Relaxed crystal structures

TiTaWSb (Pmmm), relaxed in r2SCAN:
{"group": "Pmmm", "cell": {"a": 5.219, "b": 5.208, "c": 5.097}, "sites": [["Sb", "1a", 0, 0, 0], ["Sb", "1h", 0.5, 0.5, 0.5], ["Ta", "2j", 0.2509, 0, 0.5], ["W", "2o", 0.5, 0.2504, 0], ["Ti", "2r", 0, 0.5, 0.2492]]}

Ti2Re3Al2 (I4/mmm), relaxed in r2SCAN:
{"group": "I4/mmm", "cell": {"a": 3.136, "c": 20.954}, "sites": [["Re", "2a", 0, 0, 0], ["Ti", "4e", 0, 0, 0.4264], ["Re", "4e", 0, 0, 0.1464], ["Al", "4e", 0, 0, 0.2873]]}

Ti4Re4H (P4/mmm), relaxed in r2SCAN:
{"group": "P4/mmm", "cell": {"a": 3.096, "c": 12.781}, "sites": [["Ti", "1a", 0, 0, 0], ["H", "1c", 0.5, 0.5, 0], ["Re", "2h", 0.5, 0.5, 0.1363], ["Ti", "2g", 0, 0, 0.2559], ["Re", "2h", 0.5, 0.5, 0.3778], ["Ti", "1b", 0, 0, 0.5]]}

PaUTi (P-6m2), relaxed in PBEsol:
{"group": "P-6m2", "cell": {"a": 4.833, "c": 2.823}, "sites": [["Ti", "1a", 0, 0, 0], ["Pa", "1d", "1/3", "2/3", 0.5], ["U", "1f", "2/3", "1/3", 0.5]]}

PaUTi (P-6m2), relaxed in r2SCAN:
{"group": "P-6m2", "cell": {"a": 4.896, "c": 2.884}, "sites": [["Ti", "1a", 0, 0, 0], ["Pa", "1d", "1/3", "2/3", 0.5], ["U", "1f", "2/3", "1/3", 0.5]]}

UNpTi (P-6m2), relaxed in r2SCAN:
{"group": "P-6m2", "cell": {"a": 4.718, "c": 2.804}, "sites": [["Ti", "1a", 0, 0, 0], ["Np", "1d", "1/3", "2/3", 0.5], ["U", "1f", "2/3", "1/3", 0.5]]}

PaUTi (P63/mmc), relaxed in r2SCAN:
{"group": "P6_3/mmc", "cell": {"a": 4.903, "c": 5.805}, "sites": [["Ti", "2a", 0, 0, 0], ["Pa", "2c", "1/3", "2/3", 0.25], ["U", "2d", "1/3", "2/3", 0.75]]}

Pa4TiMo (P6/mmm), relaxed in PBEsol:
{"group": "P6/mmm", "cell": {"a": 4.935, "c": 5.756}, "sites": [["Ti", "1a", 0, 0, 0], ["Mo", "1b", 0, 0, 0.5], ["Pa", "4h", "1/3", "2/3", 0.2428]]}

PaUTi (P6/mmm), relaxed in r2SCAN:
{"group": "P6/mmm", "cell": {"a": 4.888, "c": 5.73}, "sites": [["Pa", "2c", "1/3", "2/3", 0], ["U", "2d", "1/3", "2/3", 0.5], ["Ti", "2e", 0, 0, 0.2566]]}

PaUTi (P-3m1), relaxed in r2SCAN:
{"group": "P-3m1", "cell": {"a": 4.876, "c": 5.833}, "sites": [["Pa", "2d", "1/3", "2/3", 0.0251], ["U", "2d", "1/3", "2/3", 0.4843], ["Ti", "2c", 0, 0, 0.2582]]}

PaUTi (C2/m), relaxed in r2SCAN:
{"group": "C2/m", "cell": {"a": 10.241, "b": 4.887, "c": 5.818, "beta": 124.15}, "sites": [["Pa", "4i", 0.1729, 0, 0.1859], ["U", "4i", 0.1579, 0, 0.6437], ["Ti", "4i", 0.4987, 0, 0.2486]]}
